Relaxed crystal structures

U2Cu2As3O (P4/nmm), relaxed in r2SCAN+rVV10:
{"group": "P4/nmm", "origin": 2, "cell": {"a": 3.905, "c": 18.091}, "sites": [["U", "2c", 0.25, 0.25, 0.1274], ["U", "2c", 0.25, 0.25, 0.5711], ["Cu", "4f", 0.75, 0.25, 0.2722], ["As", "2a", 0.75, 0.25, 0], ["As", "2c", 0.25, 0.25, 0.3529], ["As", "2c", 0.25, 0.25, 0.815], ["O", "2b", 0.75, 0.25, 0.5]]}

TiCuGeAs (P4/nmm), relaxed in PBE:
{"group": "P4/nmm", "origin": 2, "cell": {"a": 3.644, "c": 9.301}, "sites": [["Ge", "2a", 0.75, 0.25, 0], ["Cu", "2b", 0.75, 0.25, 0.5], ["Ti", "2c", 0.25, 0.25, 0.2232], ["As", "2c", 0.25, 0.25, 0.6878]]}

CaNi2As2 (I4/mmm), relaxed in r2SCAN+rVV10:
{"group": "I4/mmm", "cell": {"a": 4.048, "c": 9.838}, "sites": [["Ca", "2a", 0, 0, 0], ["Ni", "4d", 0, 0.5, 0.25], ["As", "4e", 0, 0, 0.3682]]}

CaNi2SiAs (P4/nmm), relaxed in r2SCAN+rVV10:
{"group": "P4/nmm", "origin": 2, "cell": {"a": 3.994, "c": 9.686}, "sites": [["Ni", "2a", 0.75, 0.25, 0], ["Ni", "2b", 0.75, 0.25, 0.5], ["As", "2c", 0.25, 0.25, 0.1284], ["Si", "2c", 0.25, 0.25, 0.388], ["Ca", "2c", 0.25, 0.25, 0.7484]]}

CaNi2Si2 (I4/mmm), relaxed in r2SCAN+rVV10:
{"group": "I4/mmm", "cell": {"a": 3.948, "c": 9.628}, "sites": [["Ca", "2a", 0, 0, 0], ["Ni", "4d", 0, 0.5, 0.25], ["Si", "4e", 0, 0, 0.3694]]}

CaNi2GeAs (P4/nmm), relaxed in r2SCAN+rVV10:
{"group": "P4/nmm", "origin": 2, "cell": {"a": 4.032, "c": 9.912}, "sites": [["Ni", "2a", 0.75, 0.25, 0], ["Ni", "2b", 0.75, 0.25, 0.5], ["As", "2c", 0.25, 0.25, 0.1214], ["Ge", "2c", 0.25, 0.25, 0.3831], ["Ca", "2c", 0.25, 0.25, 0.7516]]}

NaNi2GeAs (P4/nmm), relaxed in r2SCAN+rVV10:
{"group": "P4/nmm", "origin": 2, "cell": {"a": 3.959, "c": 10.021}, "sites": [["Ni", "2a", 0.75, 0.25, 0], ["Ni", "2b", 0.75, 0.25, 0.5], ["As", "2c", 0.25, 0.25, 0.1227], ["Ge", "2c", 0.25, 0.25, 0.3788], ["Na", "2c", 0.25, 0.25, 0.7504]]}

TiCuAs2 (P4/nmm), relaxed in PBE:
{"group": "P4/nmm", "origin": 2, "cell": {"a": 3.719, "c": 9.151}, "sites": [["As", "2a", 0.75, 0.25, 0], ["Cu", "2b", 0.75, 0.25, 0.5], ["Ti", "2c", 0.25, 0.25, 0.2167], ["As", "2c", 0.25, 0.25, 0.6862]]}

NaNi2As2 (I4/mmm), relaxed in r2SCAN+rVV10:
{"group": "I4/mmm", "cell": {"a": 3.978, "c": 10.001}, "sites": [["Na", "2a", 0, 0, 0], ["Ni", "4d", 0, 0.5, 0.25], ["As", "4e", 0, 0, 0.3702]]}

NaCaNi4As4 (P4/nmm), relaxed in r2SCAN+rVV10:
{"group": "P4/nmm", "origin": 2, "cell": {"a": 4.014, "c": 19.851}, "sites": [["Ni", "2a", 0.75, 0.25, 0], ["Ni", "4f", 0.75, 0.25, 0.2491], ["Ni", "2b", 0.75, 0.25, 0.5], ["As", "2c", 0.25, 0.25, 0.0593], ["As", "2c", 0.25, 0.25, 0.1897], ["As", "2c", 0.25, 0.25, 0.6913], ["As", "2c", 0.25, 0.25, 0.5597], ["Na", "2c", 0.25, 0.25, 0.8752], ["Ca", "2c", 0.25, 0.25, 0.375]]}
